Relaxed structures: P63/mmc Na3As(0001) on F-43m CdS(111)A

3 cells of Na3As(0001) on 4 of CdS(111)A, with [01-10] along [10-1]; the film is strained by −4.5% and −4.5% in the plane and +1.1% along its normal. The learned potential PET-MAD placed the film on the substrate, for up to three pairs of terminations. DFT then relaxed up to 6 Å on each side of the interface, with the rest of the substrate held and the rest of the film rigid, and the same atoms of each slab alone.

The interface (15 As, 28 Cd, 45 Na and 28 S atoms), relaxed in r2SCAN+rVV10:
116
Lattice="8.2902 0 0 -4.1451 7.1795 0 0 0 57.6" pbc="T T F"
Cd 2.061 1.176 6.736
S 2.071 5.981 7.552
S 0.082 2.338 7.722
S 4.052 2.338 7.702
S -2.072 6.07 7.73
Cd 6.21 3.574 8.353
Cd 2.069 3.78 8.658
Cd 0.167 7.077 8.664
Cd 3.975 7.074 8.669
S 6.218 3.588 10.965
S 2.072 3.595 11.166
S 0.005 7.177 11.171
S 4.141 7.179 11.174
Cd 2.072 1.197 11.949
Cd 6.218 1.197 11.949
Cd 0 4.786 11.949
Cd 4.145 4.786 11.949
S 2.072 1.197 14.488
S 6.218 1.197 14.488
S 0 4.786 14.488
S 4.145 4.786 14.488
Cd 0 2.393 15.334
Cd 4.145 2.393 15.334
Cd -2.073 5.983 15.334
Cd 2.072 5.983 15.334
S 0 2.393 17.872
S 4.145 2.393 17.872
S -2.073 5.983 17.872
S 2.072 5.983 17.872
Cd 0 0 18.718
Cd 4.145 0 18.718
Cd -2.073 3.59 18.718
Cd 2.072 3.59 18.718
S 0 0 21.256
S 4.145 0 21.256
S -2.073 3.59 21.256
S 2.072 3.59 21.256
Cd 2.072 1.197 22.102
Cd 6.218 1.197 22.102
Cd 0 4.786 22.102
Cd 4.145 4.786 22.102
S 2.116 1.036 24.631
S 6.333 1.315 24.631
S -0.002 4.788 24.615
S 3.981 4.825 24.631
Cd 4.145 2.39 25.275
Cd 0.192 2.434 25.514
Cd -2.135 5.796 25.517
Cd 1.945 6.126 25.515
S 4.139 2.399 27.833
S 0.612 2.519 28.008
S -2.277 5.393 28.01
S 1.653 6.459 28.007
Na 8.285 0.005 28.676
Cd 3.224 0.198 28.769
Cd 6.503 2.699 28.766
Cd 2.698 4.294 28.769
Na -0.004 4.787 29.738
Na 4.141 2.398 30.526
Na 1.198 2.217 30.873
Na -2.837 5.039 30.869
Na 1.624 7.122 30.872
As 2.915 0.039 31.481
As 6.797 2.521 31.48
As 2.706 4.639 31.481
Na 8.283 0.004 32.731
Na -0.008 4.793 32.811
Na 4.138 2.4 33.098
Na -1.355 2.407 34.431
Na 2.734 4.82 34.432
Na -1.4 7.155 34.433
Na 5.519 0.007 35.942
As 8.282 0.005 35.943
Na 1.374 2.4 35.942
As 4.136 2.398 35.943
As -0.009 4.791 35.943
Na 5.519 4.793 35.942
Na 2.755 0.006 37.451
Na 6.9 2.399 37.451
Na 2.755 4.793 37.451
Na 8.28 0.006 38.943
Na 4.135 2.399 38.943
Na -0.01 4.792 38.943
As 2.758 0.007 40.453
Na 5.518 0.006 40.452
Na 1.373 2.399 40.452
As 6.903 2.4 40.453
As 2.758 4.793 40.453
Na 5.518 4.792 40.452
Na 8.282 0.006 41.964
Na 4.137 2.399 41.964
Na -0.008 4.792 41.964
Na 2.756 0.006 43.456
Na 6.901 2.399 43.456
Na 2.756 4.792 43.456
Na 5.519 0.007 44.967
As 8.282 0.005 44.967
Na 1.374 2.4 44.967
As 4.136 2.398 44.967
As -0.009 4.791 44.967
Na 5.519 4.793 44.967
Na 2.761 0.004 46.468
Na -1.384 2.397 46.468
Na 2.761 4.79 46.468
Na 8.288 0.001 47.94
Na 4.143 2.394 47.94
Na -0.002 4.787 47.94
Na 5.52 0.001 49.378
Na 1.375 2.394 49.378
Na 5.52 4.787 49.378
As 6.901 2.392 49.472
As 2.756 4.785 49.472
As -1.389 7.178 49.472
Na 8.284 0.003 50.943
Na 4.139 2.396 50.943
Na -0.006 4.789 50.943

The strained slab of P63/mmc Na3As(0001) alone (15 As and 45 Na atoms), relaxed in r2SCAN+rVV10:
60
Lattice="8.2902 0 0 -4.1451 7.1795 0 0 0 34.56" pbc="T T F"
Na 4.239 2.353 6.787
Na -0.036 4.93 6.79
Na 4.024 7.133 6.786
Na 1.364 2.41 8.134
As 2.747 0.017 8.262
As 6.891 2.404 8.269
As 2.743 4.801 8.261
Na 5.503 4.803 8.385
Na 5.51 0.016 8.544
Na 0.044 0.07 9.786
Na 4.053 2.434 9.784
Na -0.004 4.719 9.784
Na 6.87 2.403 11.269
Na 2.753 4.819 11.27
Na -1.384 7.178 11.265
Na 5.508 0.015 12.773
As 8.27 0.013 12.774
Na 1.362 2.408 12.773
As 4.125 2.406 12.774
As -0.02 4.8 12.774
Na 5.508 4.801 12.773
Na 2.743 0.015 14.281
Na 6.888 2.408 14.281
Na 2.743 4.801 14.281
Na 8.269 0.014 15.773
Na 4.124 2.408 15.773
Na -0.022 4.801 15.773
As 2.747 0.016 17.283
Na 5.507 0.014 17.282
Na 1.362 2.408 17.282
As 6.892 2.409 17.283
As 2.747 4.802 17.283
Na 5.507 4.801 17.282
Na 8.271 0.014 18.794
Na 4.125 2.407 18.794
Na -0.02 4.8 18.794
Na 2.744 0.014 20.286
Na 6.89 2.407 20.286
Na 2.744 4.8 20.286
Na 5.508 0.015 21.797
As 8.27 0.013 21.798
Na 1.362 2.408 21.797
As 4.125 2.406 21.798
As -0.02 4.8 21.798
Na 5.508 4.801 21.797
Na 2.75 0.012 23.298
Na 6.895 2.405 23.298
Na 2.75 4.798 23.298
Na 8.277 0.009 24.771
Na 4.131 2.403 24.771
Na -0.014 4.796 24.771
Na 5.509 0.009 26.209
Na 1.364 2.402 26.209
Na 5.509 4.795 26.209
As 2.745 0.007 26.302
As 6.89 2.4 26.302
As 2.745 4.793 26.302
Na 8.272 0.011 27.774
Na 4.127 2.404 27.774
Na -0.018 4.798 27.774

The interface (15 As, 28 Cd, 45 Na and 28 S atoms), relaxed in r2SCAN+rVV10:
116
Lattice="8.2902 0 0 -4.1451 7.1795 0 0 0 57.6" pbc="T T F"
S 4.142 2.344 6.633
S -2.031 6.013 6.636
S 2.023 6.007 6.633
Cd 4.143 0.003 7.587
Cd 2.458 3.814 7.628
Cd 5.827 3.816 7.623
Cd 4.139 6.735 7.625
S -0.002 0.014 10.116
S -2.066 3.585 10.115
S 2.059 3.585 10.118
S 4.142 0 10.152
Cd 2.086 1.189 10.958
Cd 6.199 1.188 10.956
Cd -0.005 4.804 10.957
Cd 4.142 4.788 10.976
S 2.072 1.197 13.499
S 6.218 1.197 13.499
S 0 4.786 13.499
S 4.145 4.786 13.499
Cd 0 2.393 14.345
Cd 4.145 2.393 14.345
Cd -2.073 5.983 14.345
Cd 2.072 5.983 14.345
S 0 2.393 16.883
S 4.145 2.393 16.883
S -2.073 5.983 16.883
S 2.072 5.983 16.883
Cd 0 0 17.73
Cd 4.145 0 17.73
Cd -2.073 3.59 17.73
Cd 2.072 3.59 17.73
S 0 0 20.268
S 4.145 0 20.268
S -2.073 3.59 20.268
S 2.072 3.59 20.268
Cd 2.072 1.197 21.114
Cd 6.218 1.197 21.114
Cd 0 4.786 21.114
Cd 4.145 4.786 21.114
S 2.072 1.197 23.652
S 6.218 1.197 23.652
S 0 4.786 23.652
S 4.145 4.786 23.652
Cd -0.002 2.384 24.354
Cd 4.149 2.379 24.5
Cd -2.089 6.014 24.543
Cd 2.085 6.01 24.596
S 0.096 1.747 26.79
S 4.179 2.443 27.065
S -2.07 5.973 27.059
Cd 1.832 3.44 27.18
S 1.829 5.927 27.185
Cd -1.665 3.477 27.371
Cd 3.87 0.169 28.396
Cd 4.069 6.451 28.425
Na 4.694 3.368 29.704
S -0.813 3.49 29.677
Na 1.222 5.252 30.119
Na 1.152 1.666 30.187
As 3.861 0.793 31.01
As 3.886 6.016 31.047
Na 6.701 1.492 31.309
Na -1.581 5.354 31.375
Na 3.154 3.4 32.329
As 0.384 3.385 32.939
Na 1.338 6.088 33.037
Na 1.342 0.695 33.056
Na -1.933 3.383 34.488
Na 0.795 3.387 35.717
Na 4.359 0.922 35.909
Na 4.361 5.854 35.906
As 1.735 0.992 37.366
Na 7.262 0.994 37.365
Na 3.117 3.387 37.365
As 5.88 3.385 37.366
Na -1.028 5.78 37.365
As 1.735 5.779 37.366
Na 4.498 0.994 38.874
Na 0.353 3.387 38.874
Na 4.498 5.78 38.874
Na 1.733 0.993 40.365
Na 5.878 3.386 40.365
Na 1.733 5.78 40.365
As 4.501 0.995 41.875
Na 7.261 0.993 41.875
As 0.356 3.388 41.875
Na 3.116 3.387 41.875
Na -1.029 5.78 41.875
As 4.501 5.781 41.875
Na 1.735 0.993 43.387
Na 5.88 3.386 43.387
Na 1.735 5.779 43.387
Na 4.499 0.993 44.879
Na 0.354 3.386 44.879
Na 4.499 5.779 44.879
As 1.735 0.992 46.39
Na 7.262 0.994 46.389
Na 3.117 3.387 46.389
As 5.88 3.385 46.39
Na -1.028 5.78 46.389
As 1.735 5.779 46.39
Na 4.504 0.991 47.89
Na 0.359 3.384 47.89
Na 4.504 5.777 47.89
Na 1.741 0.989 49.363
Na 5.886 3.382 49.363
Na 1.741 5.775 49.363
Na 7.263 0.988 50.801
Na 3.118 3.381 50.801
Na -1.027 5.774 50.801
As 4.499 0.986 50.894
As 0.354 3.379 50.894
As 4.499 5.772 50.894
Na 1.737 0.99 52.366
Na 5.882 3.383 52.366
Na 1.737 5.777 52.366
